Relaxed structures from a DFT study of an adlayer of acac on Al/Ir-terminated IrAl(110)

They can include metastable forms and reference structures, such as a clean host or a free molecule. Learned potentials proposed many of the starting structures, and made any amorphous part.

A slab (Al56C35H49Ir56O14), relaxed in rev-vdW-DF2 with the first 56 atoms held:
210
Lattice="14.7277 0 0 -4.9092 12.1497 0 0 0 27.5" pbc="T T F"
Al 3.682 0 6
Al 11.046 0 6
Ir 1.227 0.868 6
Ir 8.591 0.868 6
Al 6.137 1.736 6
Al 13.5 1.736 6
Ir 3.682 2.603 6
Ir 11.046 2.603 6
Al 1.227 3.471 6
Al 8.591 3.471 6
Ir -1.227 4.339 6
Ir 6.137 4.339 6
Al 3.682 5.207 6
Al 11.046 5.207 6
Ir 1.227 6.075 6
Ir 8.591 6.075 6
Al -1.227 6.943 6
Al 6.137 6.943 6
Ir 3.682 7.811 6
Ir 11.046 7.811 6
Al 1.227 8.678 6
Al 8.591 8.678 6
Ir -1.227 9.546 6
Ir 6.137 9.546 6
Al -3.682 10.414 6
Al 3.682 10.414 6
Ir 1.227 11.282 6
Ir 8.591 11.282 6
Al 0 0 8.126
Al 7.364 0 8.126
Ir 4.909 0.868 8.126
Ir 12.273 0.868 8.126
Al 2.455 1.736 8.126
Al 9.819 1.736 8.126
Ir 0 2.603 8.126
Ir 7.364 2.603 8.126
Al 4.909 3.471 8.126
Al 12.273 3.471 8.126
Ir 2.455 4.339 8.126
Ir 9.819 4.339 8.126
Al 0 5.207 8.126
Al 7.364 5.207 8.126
Ir -2.455 6.075 8.126
Ir 4.909 6.075 8.126
Al 2.455 6.943 8.126
Al 9.819 6.943 8.126
Ir 0 7.811 8.126
Ir 7.364 7.811 8.126
Al -2.455 8.678 8.126
Al 4.909 8.678 8.126
Ir 2.455 9.546 8.126
Ir 9.819 9.546 8.126
Al 0 10.414 8.126
Al 7.364 10.414 8.126
Ir -2.455 11.282 8.126
Ir 4.909 11.282 8.126
Al 3.695 0.027 10.232
Ir 1.203 0.883 10.197
Ir 8.611 0.898 10.234
Al 6.123 1.752 10.233
Ir 3.667 2.624 10.217
Al 8.597 3.494 10.249
Ir 6.149 4.323 10.2
Ir 1.225 6.053 10.233
Ir 8.598 6.089 10.194
Al 6.128 6.919 10.219
Ir 3.672 7.819 10.189
Ir 11.04 7.805 10.224
Al 1.24 8.702 10.234
Ir 6.129 9.531 10.157
Ir -1.224 9.567 10.161
Al -3.704 10.417 10.23
Al 3.673 10.389 10.244
Ir 1.236 11.264 10.184
Ir 8.604 11.263 10.223
Al 6.124 12.148 10.227
Al 13.503 1.727 10.286
Ir 11.059 2.617 10.261
Al 1.251 3.453 10.272
Ir -1.227 4.343 10.275
Al 3.704 5.187 10.265
Al 11.064 5.226 10.288
Al -1.235 6.944 10.268
Al 8.584 8.655 10.262
Ir 12.295 0.709 12.236
Ir 4.954 0.839 12.233
Ir 7.275 2.741 12.242
Ir 9.788 4.382 12.239
Ir 4.959 6.075 12.239
Ir 7.264 7.759 12.223
Ir -0.006 7.988 12.204
Ir 4.876 11.204 12.21
Ir -2.459 11.32 12.175
Ir 0.094 2.567 12.347
Ir 2.515 4.256 12.339
Al 2.531 6.897 12.337
Al -2.468 8.779 12.31
Ir 2.538 9.408 12.304
Al 7.299 10.309 12.33
Al 2.429 12.125 12.282
Al 0.047 5.181 12.373
Ir 9.803 9.549 12.365
Al 12.331 3.478 12.509
Ir 12.155 6.299 12.49
Al 0.013 0.039 12.645
Al 9.779 1.727 12.593
Al 2.544 1.684 12.697
Al 9.652 6.955 12.71
Al 4.941 3.494 12.862
Al 7.325 5.206 12.955
Al 4.9 8.628 13.029
Al -0.127 10.518 13.05
O 11.042 1.23 14.013
O 8.491 1.75 14.033
O -0.285 5.399 14.135
O 1.479 10.29 14.145
C -1.267 6.309 14.298
C 9.332 10.38 14.33
O 12.147 3.541 14.447
C 10.435 9.377 14.421
O 9.688 11.695 14.415
C 0.352 2.721 14.527
O 2.119 4.42 14.475
O 2.337 1.376 14.628
C 12.09 5.901 14.611
H 0.086 7.99 14.556
O 4.869 3.396 14.73
O 9.534 7.191 14.684
H -3.357 9.862 14.732
H 7.205 10.69 14.745
O 7.237 5.205 14.813
H 3.858 6.22 14.792
O -1.079 10.514 14.758
O 5.079 8.582 14.886
H -0.613 2.701 15.045
C 1.106 3.941 15.041
H 7.741 9.02 14.973
H 3.831 10.945 14.986
C 11.812 4.583 15.08
H 2.603 7.424 15.129
C -0.787 7.522 15.062
C 8.054 10.067 15.075
C 1.242 1.713 15.166
H 11.597 6.654 15.213
C 10.091 8.196 15.197
H -1.564 8.28 15.19
C 10.994 1.177 15.306
C 8.587 1.696 15.333
H 13.054 0.616 15.412
C 1.732 10.706 15.358
H 6.483 1.492 15.572
C 3.49 6.921 15.564
C 3.132 10.759 15.817
C 4.529 7.952 15.88
C -0.655 10.834 15.926
C 9.788 1.415 15.973
C 4.894 3.722 15.956
C 6.743 5.437 15.975
C 12.231 0.897 16.078
C 7.344 1.92 16.107
H -0.436 7.179 16.056
H 8.18 10.31 16.145
H 7.173 3.002 16.192
H 10.022 4.54 16.201
C 0.694 11.046 16.227
H 3.404 9.789 16.259
H 3.708 1.991 16.364
C 0.789 4.442 16.432
C 11.106 4.447 16.398
H 7.514 7.386 16.378
H 0.582 0.166 16.45
C 0.933 1.203 16.547
C 5.639 4.776 16.521
H 1.155 5.469 16.548
H 3.182 6.359 16.453
H 12.517 1.805 16.637
H -0.295 4.411 16.61
H -2.671 10.995 16.642
H 3.262 11.497 16.616
C 10.345 8.243 16.679
H 12.036 0.098 16.811
C 4.135 2.835 16.915
H 11.278 3.467 16.852
H 8.54 6.051 16.931
C 7.499 6.394 16.852
H -3.391 8.671 16.881
H 0.138 1.782 17.028
C -1.661 10.87 17.042
H 9.785 1.324 17.06
H 7.418 1.504 17.122
H 11.396 5.249 17.091
H 10.259 7.257 17.146
H 9.605 8.919 17.145
H 1.834 1.215 17.173
H 1.269 3.811 17.197
C 4.804 8.21 17.224
O 6.004 10.271 17.18
H 0.962 11.359 17.237
H 3.337 3.405 17.415
H 5.433 4.984 17.573
H -1.61 9.918 17.598
H 4.809 2.468 17.705
C 5.572 9.281 17.798
H -1.438 11.672 17.759
H 7.056 6.48 17.851
H 4.339 7.52 17.931
C 5.859 9.182 19.295
H 6.903 8.853 19.429
H 5.207 8.47 19.819
H 5.77 10.177 19.753

A slab (Al56C35H49Ir56O14), relaxed in rev-vdW-DF2 with the first 56 atoms held:
210
Lattice="14.7277 0 0 -4.9092 12.1497 0 0 0 27.5" pbc="T T F"
Al 3.682 0 6
Al 11.046 0 6
Ir 1.227 0.868 6
Ir 8.591 0.868 6
Al 6.137 1.736 6
Al 13.5 1.736 6
Ir 3.682 2.603 6
Ir 11.046 2.603 6
Al 1.227 3.471 6
Al 8.591 3.471 6
Ir -1.227 4.339 6
Ir 6.137 4.339 6
Al 3.682 5.207 6
Al 11.046 5.207 6
Ir 1.227 6.075 6
Ir 8.591 6.075 6
Al -1.227 6.943 6
Al 6.137 6.943 6
Ir 3.682 7.811 6
Ir 11.046 7.811 6
Al 1.227 8.678 6
Al 8.591 8.678 6
Ir -1.227 9.546 6
Ir 6.137 9.546 6
Al -3.682 10.414 6
Al 3.682 10.414 6
Ir 1.227 11.282 6
Ir 8.591 11.282 6
Al 0 0 8.126
Al 7.364 0 8.126
Ir 4.909 0.868 8.126
Ir 12.273 0.868 8.126
Al 2.455 1.736 8.126
Al 9.819 1.736 8.126
Ir 0 2.603 8.126
Ir 7.364 2.603 8.126
Al 4.909 3.471 8.126
Al 12.273 3.471 8.126
Ir 2.455 4.339 8.126
Ir 9.819 4.339 8.126
Al 0 5.207 8.126
Al 7.364 5.207 8.126
Ir -2.455 6.075 8.126
Ir 4.909 6.075 8.126
Al 2.455 6.943 8.126
Al 9.819 6.943 8.126
Ir 0 7.811 8.126
Ir 7.364 7.811 8.126
Al -2.455 8.678 8.126
Al 4.909 8.678 8.126
Ir 2.455 9.546 8.126
Ir 9.819 9.546 8.126
Al 0 10.414 8.126
Al 7.364 10.414 8.126
Ir -2.455 11.282 8.126
Ir 4.909 11.282 8.126
Al 3.704 0.009 10.231
Al 11.032 0.013 10.23
Ir 1.208 0.888 10.209
Ir 8.598 0.875 10.171
Al 6.126 1.741 10.243
Al 13.485 1.738 10.246
Ir 3.679 2.59 10.195
Ir 11.036 2.621 10.188
Al 8.579 3.472 10.244
Ir -1.216 4.337 10.243
Ir 6.142 4.33 10.192
Al 3.696 5.22 10.223
Al 11.033 5.206 10.237
Ir 1.214 6.098 10.241
Ir 8.59 6.082 10.192
Al 6.13 6.937 10.23
Ir 3.672 7.831 10.225
Ir 11.024 7.828 10.2
Al 8.59 8.659 10.25
Ir -1.189 9.521 10.198
Ir 6.126 9.546 10.178
Al -3.682 10.416 10.24
Ir 1.234 11.254 10.204
Ir 8.61 11.259 10.236
Al 1.241 3.481 10.257
Al -1.223 6.934 10.269
Al 1.221 8.674 10.332
Al 3.682 10.408 10.254
Ir 4.931 0.834 12.247
Ir 12.188 0.917 12.217
Ir 7.363 2.619 12.246
Ir 2.569 4.329 12.21
Ir 9.744 4.352 12.23
Ir 4.974 6.034 12.221
Ir 12.114 6.2 12.222
Ir 7.331 7.783 12.223
Ir -2.411 11.303 12.177
Ir 4.898 11.32 12.239
Al 7.372 0.054 12.325
Ir -0.016 2.624 12.303
Al -2.471 8.719 12.315
Ir 2.571 9.447 12.288
Al 7.297 10.395 12.314
Ir -0.052 7.763 12.376
Ir 9.809 9.562 12.358
Al 0.014 0.092 12.474
Al 12.234 3.495 12.495
Al 2.484 1.767 12.649
Al 0.142 5.149 12.592
Al 2.553 6.915 12.713
Al 9.724 6.951 12.717
Al 4.961 3.428 12.827
Al 9.8 1.76 12.908
Al 7.343 5.181 12.905
Al 4.955 8.666 12.86
Al -0.146 10.476 13.084
O 12.62 4.867 13.908
O 1.498 10.308 14.105
O 9.721 11.823 14.242
C 9.399 10.496 14.29
C -0.007 2.504 14.448
C 10.489 9.486 14.401
O 2.97 7.026 14.539
O -0.152 7.637 14.532
O 2.214 1.545 14.586
O 0.38 4.899 14.573
O 10.084 1.633 14.735
O 4.966 3.433 14.681
O 9.784 7.221 14.698
O 5.326 8.761 14.715
H -3.278 9.96 14.665
H 13.771 2.076 14.831
O 7.224 5.308 14.762
H 7.328 10.924 14.771
O -1.037 10.431 14.855
H 3.884 10.935 14.918
H 10.247 4.538 15.029
C 1.068 1.653 15.095
C 12.211 5.344 15.077
H 7.827 9.234 15.106
C 8.158 10.281 15.117
H 7.447 1.137 15.168
C 0.12 3.826 15.157
C 10.219 8.285 15.198
H 7.797 2.843 15.263
C 1.784 10.738 15.304
H 2.779 4.633 15.611
C -0.772 7.25 15.562
C 11.125 4.544 15.709
C -1.915 6.398 15.749
C 3.395 6.654 15.686
C 3.191 10.688 15.743
C 7.96 1.889 15.789
H 11.451 3.494 15.806
C 9.432 1.626 15.852
C 5.174 3.463 15.937
C 5.163 8.423 15.939
C 6.925 5.263 16.001
H 3.381 9.644 16.035
C -0.57 10.868 15.966
H 8.372 10.613 16.152
C 0.786 11.14 16.185
C 2.743 5.471 16.325
H -3.742 12.11 16.346
C 0.833 0.997 16.428
H 4.811 1.429 16.37
H 7.873 7.127 16.413
C 4.377 7.357 16.398
O 12.347 1.418 16.535
H 1.686 5.704 16.489
H 3.393 2.454 16.564
C -0.086 3.861 16.65
C 6 4.388 16.588
H 3.373 11.33 16.613
H -0.225 1.024 16.713
C 4.475 2.409 16.747
H 10.834 4.931 16.695
H 0.649 8.436 16.677
C 10.433 8.371 16.682
H 5.889 10.316 16.662
H 7.5 1.924 16.785
H -2.308 6.489 16.764
H -0.879 3.153 16.935
C 7.721 6.161 16.908
C -0.198 7.77 16.874
H -3.27 8.71 16.888
H -2.484 10.601 16.912
H -0.343 4.872 16.975
C 5.856 9.268 16.989
C 10.03 1.388 17.089
H 8.717 5.715 17.056
H 6.893 8.937 17.146
H 9.755 9.133 17.107
C -1.505 11.036 17.132
H 1.449 1.484 17.204
H 0.835 3.552 17.168
H 10.259 7.409 17.173
H 1.096 11.492 17.17
H 3.221 5.192 17.272
C 11.426 1.215 17.355
H 4.501 7.082 17.447
H -1.641 12.104 17.35
H 0.141 6.935 17.509
H -0.963 8.308 17.455
H 5.974 4.38 17.679
H 4.687 2.489 17.822
H 9.354 1.329 17.944
H 7.242 6.298 17.887
H 5.331 9.2 17.951
H -1.085 10.57 18.036
H 7.328 11.889 18.689
C 11.813 0.755 18.759
H 12.605 1.409 19.154
H 10.97 0.733 19.461

A slab (Al56C40H56Ir56O16), relaxed in rev-vdW-DF2 with the first 56 atoms held:
224
Lattice="14.7277 0 0 -4.9092 12.1497 0 0 0 27.5" pbc="T T F"
Al 3.682 0 6
Al 11.046 0 6
Ir 1.227 0.868 6
Ir 8.591 0.868 6
Al 6.137 1.736 6
Al 13.5 1.736 6
Ir 3.682 2.603 6
Ir 11.046 2.603 6
Al 1.227 3.471 6
Al 8.591 3.471 6
Ir -1.227 4.339 6
Ir 6.137 4.339 6
Al 3.682 5.207 6
Al 11.046 5.207 6
Ir 1.227 6.075 6
Ir 8.591 6.075 6
Al -1.227 6.943 6
Al 6.137 6.943 6
Ir 3.682 7.811 6
Ir 11.046 7.811 6
Al 1.227 8.678 6
Al 8.591 8.678 6
Ir -1.227 9.546 6
Ir 6.137 9.546 6
Al -3.682 10.414 6
Al 3.682 10.414 6
Ir 1.227 11.282 6
Ir 8.591 11.282 6
Al 0 0 8.126
Al 7.364 0 8.126
Ir 4.909 0.868 8.126
Ir 12.273 0.868 8.126
Al 2.455 1.736 8.126
Al 9.819 1.736 8.126
Ir 0 2.603 8.126
Ir 7.364 2.603 8.126
Al 4.909 3.471 8.126
Al 12.273 3.471 8.126
Ir 2.455 4.339 8.126
Ir 9.819 4.339 8.126
Al 0 5.207 8.126
Al 7.364 5.207 8.126
Ir -2.455 6.075 8.126
Ir 4.909 6.075 8.126
Al 2.455 6.943 8.126
Al 9.819 6.943 8.126
Ir 0 7.811 8.126
Ir 7.364 7.811 8.126
Al -2.455 8.678 8.126
Al 4.909 8.678 8.126
Ir 2.455 9.546 8.126
Ir 9.819 9.546 8.126
Al 0 10.414 8.126
Al 7.364 10.414 8.126
Ir -2.455 11.282 8.126
Ir 4.909 11.282 8.126
Al 3.704 0.034 10.238
Ir 1.206 0.866 10.2
Ir 3.671 2.619 10.202
Ir 11.043 2.623 10.23
Al 8.604 3.486 10.225
Ir 6.144 4.345 10.175
Al 3.691 5.173 10.239
Ir 1.222 6.034 10.206
Ir 8.597 6.089 10.176
Al -1.256 6.926 10.222
Al 6.133 6.932 10.208
Ir 3.687 7.8 10.175
Ir 11.036 7.808 10.203
Al 1.246 8.691 10.214
Al 8.585 8.664 10.232
Ir -1.217 9.59 10.191
Ir 6.123 9.551 10.164
Al -3.694 10.427 10.239
Ir 8.613 11.249 10.224
Ir 8.604 0.847 10.288
Al 13.502 1.726 10.257
Al 6.144 1.761 10.252
Al 1.248 3.437 10.271
Ir -1.239 4.337 10.264
Al 11.057 5.218 10.274
Al 3.671 10.389 10.271
Al 6.117 12.145 10.252
Ir 1.253 11.282 10.396
Ir -0.041 7.874 12.136
Ir 12.25 0.867 12.208
Ir 7.392 2.73 12.227
Ir 9.758 4.436 12.239
Ir 4.954 6.017 12.208
Ir 7.312 7.773 12.188
Ir -2.49 11.41 12.203
Ir 4.827 1.061 12.257
Ir 0.05 2.6 12.345
Ir 2.494 4.269 12.328
Al 2.502 6.847 12.296
Al -2.505 8.757 12.254
Ir 2.567 9.292 12.283
Ir 9.795 9.56 12.339
Al 7.337 10.366 12.326
Ir 4.97 11.042 12.267
Al 0.019 5.176 12.36
Ir 12.107 6.276 12.475
Al 0 0.092 12.62
Al 7.316 0.222 12.59
Al 12.282 3.476 12.566
Al -0.025 10.413 12.608
Al 9.86 1.858 12.665
Al 9.66 6.973 12.72
Al 2.455 1.742 12.81
Al 4.956 3.524 12.949
Al 7.337 5.236 12.911
Al 4.967 8.531 12.957
O 3.694 11.758 13.877
O 1.309 10.028 14.047
O -0.351 5.437 14.11
O -1.252 10.72 14.145
O 6.157 0.468 14.177
C -1.365 6.33 14.242
C 9.367 10.455 14.314
H -0.072 8.028 14.441
C 10.382 9.374 14.392
O 9.784 11.747 14.378
O 10.257 1.673 14.482
C 0.259 2.799 14.525
O 12.172 3.545 14.524
O 2.034 4.482 14.452
H 4.28 5.882 14.592
C 11.994 5.891 14.564
H 7.311 10.952 14.587
O 2.242 1.478 14.742
O 7.077 5.373 14.74
O 9.451 7.213 14.67
H -3.373 9.773 14.686
O 4.78 3.506 14.823
H 2.976 7.039 14.764
O 5.335 8.295 14.816
H 7.895 2.726 14.91
H -0.718 2.764 15.016
C 1.005 4.038 15.021
C -0.922 7.561 14.978
H 7.666 9.236 14.991
C 8.058 10.261 15.016
H -1.728 8.294 15.088
C 1.123 1.821 15.232
H 9.045 4.014 15.163
C 11.945 4.594 15.169
H 11.5 6.636 15.181
C 9.98 8.225 15.195
C 3.774 11.711 15.184
C 3.797 6.563 15.323
C 1.188 9.84 15.327
C 6.428 0.507 15.442
H 5.181 10.136 15.383
C -1.115 10.694 15.433
H 3.194 9.183 15.479
H 5.845 11.757 15.476
C 9.837 2.118 15.629
C 8.689 3.064 15.603
C 4.783 7.587 15.766
C 4.986 11.142 15.778
H -3.138 11.372 15.764
H 4.476 1.236 15.902
C 7.64 0.054 15.957
C 4.857 3.87 16.047
C 6.903 5.331 16.002
H -0.563 7.269 15.985
C 0.046 10.217 16.028
H 3.368 5.994 16.15
C 2.275 9.16 16.066
H 8.159 10.596 16.061
H 1.988 8.111 16.241
O 12.482 0.845 16.278
C -2.227 11.139 16.321
C 5.431 1.046 16.401
C 0.691 4.593 16.393
H 0.091 0.494 16.508
H 3.058 2.777 16.506
H 1.079 5.617 16.466
C 0.713 1.398 16.611
H 8.277 3.242 16.605
H -0.39 4.597 16.565
C 5.873 4.623 16.633
H 8.87 5.83 16.619
C 11.784 4.565 16.665
H 7.721 7.178 16.663
C 10.146 8.312 16.684
H 5.839 1.984 16.803
H -1.901 12.045 16.849
C 10.394 1.804 16.865
H 10.713 4.573 16.923
C 7.84 6.106 16.871
H 10.986 8.967 16.94
H 4.926 11.106 16.871
H 7.778 0.073 17.038
C 3.753 3.457 16.996
H 2.446 9.622 17.047
C 11.635 1.137 17.138
H 0.05 2.142 17.063
H 12.219 3.655 17.089
H 12.237 5.465 17.11
H 10.279 7.328 17.148
C 4.965 7.756 17.137
H 9.23 8.769 17.107
H 0.062 10.109 17.113
H -2.418 10.384 17.099
H 1.148 3.987 17.187
H 5.302 0.364 17.252
H 1.568 1.204 17.267
H 3.216 4.353 17.337
O 6.861 9.171 17.459
H 9.833 2.164 17.731
H 5.792 4.767 17.711
H 4.292 7.142 17.741
H 4.17 2.98 17.896
H 7.648 5.931 17.939
C 5.847 8.598 17.896
C 11.922 0.76 18.589
H 7.013 11.809 18.653
H 12.933 1.097 18.867
H 11.191 1.162 19.304
C 5.49 8.785 19.369
H 4.921 9.725 19.475
H 4.87 7.972 19.772
H 6.409 8.889 19.96

A slab (Al56C40H56Ir56O16), relaxed in rev-vdW-DF2 with the first 56 atoms held:
224
Lattice="14.7277 0 0 -4.9092 12.1497 0 0 0 27.5" pbc="T T F"
Al 3.682 0 6
Al 11.046 0 6
Ir 1.227 0.868 6
Ir 8.591 0.868 6
Al 6.137 1.736 6
Al 13.5 1.736 6
Ir 3.682 2.603 6
Ir 11.046 2.603 6
Al 1.227 3.471 6
Al 8.591 3.471 6
Ir -1.227 4.339 6
Ir 6.137 4.339 6
Al 3.682 5.207 6
Al 11.046 5.207 6
Ir 1.227 6.075 6
Ir 8.591 6.075 6
Al -1.227 6.943 6
Al 6.137 6.943 6
Ir 3.682 7.811 6
Ir 11.046 7.811 6
Al 1.227 8.678 6
Al 8.591 8.678 6
Ir -1.227 9.546 6
Ir 6.137 9.546 6
Al -3.682 10.414 6
Al 3.682 10.414 6
Ir 1.227 11.282 6
Ir 8.591 11.282 6
Al 0 0 8.126
Al 7.364 0 8.126
Ir 4.909 0.868 8.126
Ir 12.273 0.868 8.126
Al 2.455 1.736 8.126
Al 9.819 1.736 8.126
Ir 0 2.603 8.126
Ir 7.364 2.603 8.126
Al 4.909 3.471 8.126
Al 12.273 3.471 8.126
Ir 2.455 4.339 8.126
Ir 9.819 4.339 8.126
Al 0 5.207 8.126
Al 7.364 5.207 8.126
Ir -2.455 6.075 8.126
Ir 4.909 6.075 8.126
Al 2.455 6.943 8.126
Al 9.819 6.943 8.126
Ir 0 7.811 8.126
Ir 7.364 7.811 8.126
Al -2.455 8.678 8.126
Al 4.909 8.678 8.126
Ir 2.455 9.546 8.126
Ir 9.819 9.546 8.126
Al 0 10.414 8.126
Al 7.364 10.414 8.126
Ir -2.455 11.282 8.126
Ir 4.909 11.282 8.126
Ir 8.595 0.847 10.208
Ir 1.222 0.888 10.249
Al 6.096 1.748 10.242
Al 1.19 3.454 10.248
Al 8.561 3.477 10.186
Ir -1.227 4.303 10.244
Ir 6.103 4.369 10.216
Al 3.7 5.229 10.234
Al 11.064 5.208 10.183
Ir 1.22 6.075 10.188
Ir 8.581 6.095 10.177
Al -1.225 6.928 10.23
Al 6.13 6.936 10.228
Ir 3.711 7.828 10.218
Ir 11.033 7.837 10.202
Al 1.22 8.705 10.191
Ir -1.222 9.565 10.164
Ir 6.089 9.579 10.237
Al -3.695 10.43 10.214
Ir 1.207 11.33 10.199
Ir 8.591 11.278 10.249
Al 3.693 0.032 10.283
Al 13.524 1.726 10.324
Ir 3.645 2.647 10.273
Ir 11.083 2.572 10.272
Al 8.59 8.664 10.258
Al 3.666 10.437 10.269
Al 6.141 12.145 10.26
Ir 9.707 4.506 12.111
Ir 7.327 2.651 12.178
Ir 12.166 6.148 12.188
Ir 7.279 7.767 12.222
Ir -0.014 7.889 12.194
Ir 2.363 9.588 12.202
Ir -2.451 11.224 12.205
Al 9.664 1.866 12.335
Ir 2.23 4.542 12.255
Ir 4.917 6.031 12.299
Al 2.417 7.021 12.297
Al -2.427 8.669 12.348
Ir 9.858 9.515 12.339
Ir 12.276 0.79 12.361
Ir 4.967 0.882 12.392
Ir 0.037 2.74 12.383
Al 7.407 10.244 12.368
Ir 4.912 11.401 12.388
Al 0.06 0.048 12.589
Al 12.216 3.431 12.575
Al 2.434 12.147 12.591
Al 4.944 3.459 12.689
Al 9.727 6.945 12.706
Al 2.517 1.517 12.792
Al 4.801 8.763 12.754
Al 7.401 5.194 12.883
Al -0.133 5.405 12.857
Al -0.056 10.449 12.879
O 3.026 3.163 13.632
O 10.641 2.762 13.693
O 7.321 11.297 13.881
O 12.518 4.687 14.015
C 11.293 1.521 14.07
H 4.242 6.004 14.073
C 10.257 0.431 14.238
C 2.009 3.899 14.258
H 5.968 6.727 14.33
C 5.955 11.283 14.321
C 10.38 8.632 14.442
C 9.314 9.621 14.394
C 0.778 3.009 14.456
O 10.038 7.326 14.471
O 2.42 12.048 14.502
C 5.171 0.98 14.583
O 5.295 3.39 14.65
O 4.278 8.605 14.581
H 8.353 9.153 14.645
O 9.787 11.958 14.555
O 2.2 1.138 14.727
O 7.605 5.085 14.697
O 0.086 5.873 14.73
H 1.077 8.036 14.676
O -0.342 10.367 14.727
H 9.938 4.867 14.752
C 5.032 6.408 14.821
H -2.24 8.299 14.842
H 9.423 0.655 14.917
H 2.087 9.477 14.865
H 4.322 0.433 15.047
H 0.032 3.541 15.057
H -2.773 9.99 15.135
C 9.46 10.888 15.117
C 6.365 0.266 15.201
C 1.296 1.862 15.225
C 12.023 5.102 15.173
C -3.075 8.935 15.183
C 12.1 1.702 15.345
C 5.123 2.323 15.268
H 12.786 2.555 15.269
H 2.315 5.772 15.326
C 2.512 4.704 15.434
C 4.449 7.63 15.423
C 1.348 8.842 15.384
H 12.7 0.805 15.524
H 3.586 4.551 15.529
H 5.248 5.578 15.495
H 7.43 7.511 15.45
C 10.643 4.777 15.588
H 6.284 9.528 15.563
C 5.848 10.534 15.614
C 0.137 9.644 15.701
O 8.112 2.457 15.788
H 10.578 3.733 15.924
C 7.66 5.418 15.946
C -0.502 5.963 15.867
H 4.813 10.456 15.959
C -1.872 5.748 16.067
H 11.42 1.853 16.204
H -3.245 8.652 16.24
C 7.689 6.887 16.314
H 1.825 8.423 16.27
H 2.034 4.37 16.364
H 10.345 5.44 16.406
H 6.418 11.115 16.363
H 8.713 7.162 16.612
C 9.302 10.845 16.607
C 0.922 1.7 16.663
C 4.781 2.424 16.73
C 1.553 12.101 16.654
H -0.168 1.77 16.787
C 8.18 3.125 16.837
C 4.21 7.597 16.795
H 2.084 11.15 16.788
H 1.272 6.681 16.93
H 8.773 9.938 16.924
H 4.067 1.639 17.019
H 4.385 3.421 16.955
C 7.806 4.503 16.979
H -2.287 5.996 17.044
C -0.391 9.604 16.986
H 10.321 10.834 17.038
O -1.942 11.413 17.02
H 8.792 11.735 16.994
H 7.116 0.714 17.099
H 1.331 0.77 17.073
C 0.303 6.214 17.12
H 7.006 7.103 17.148
H 1.353 2.55 17.223
H 4.427 6.623 17.243
H 0.587 12.089 17.16
H 5.69 2.3 17.333
O 3.519 9.786 17.489
H 0.483 5.242 17.61
C -1.417 10.418 17.564
C 3.792 8.601 17.741
H 0.119 8.926 17.67
H -0.278 6.823 17.823
H 9.057 1.44 17.891
H 7.889 4.932 17.982
C 8.766 2.478 18.095
H 9.651 3.04 18.436
H 8.04 2.499 18.926
H -2.812 9.424 18.864
C -1.89 10.023 18.96
C 3.647 8.108 19.179
H 2.695 7.558 19.282
H 4.453 7.418 19.469
H -1.154 9.421 19.51
H -2.141 10.925 19.535
H 3.624 8.968 19.859
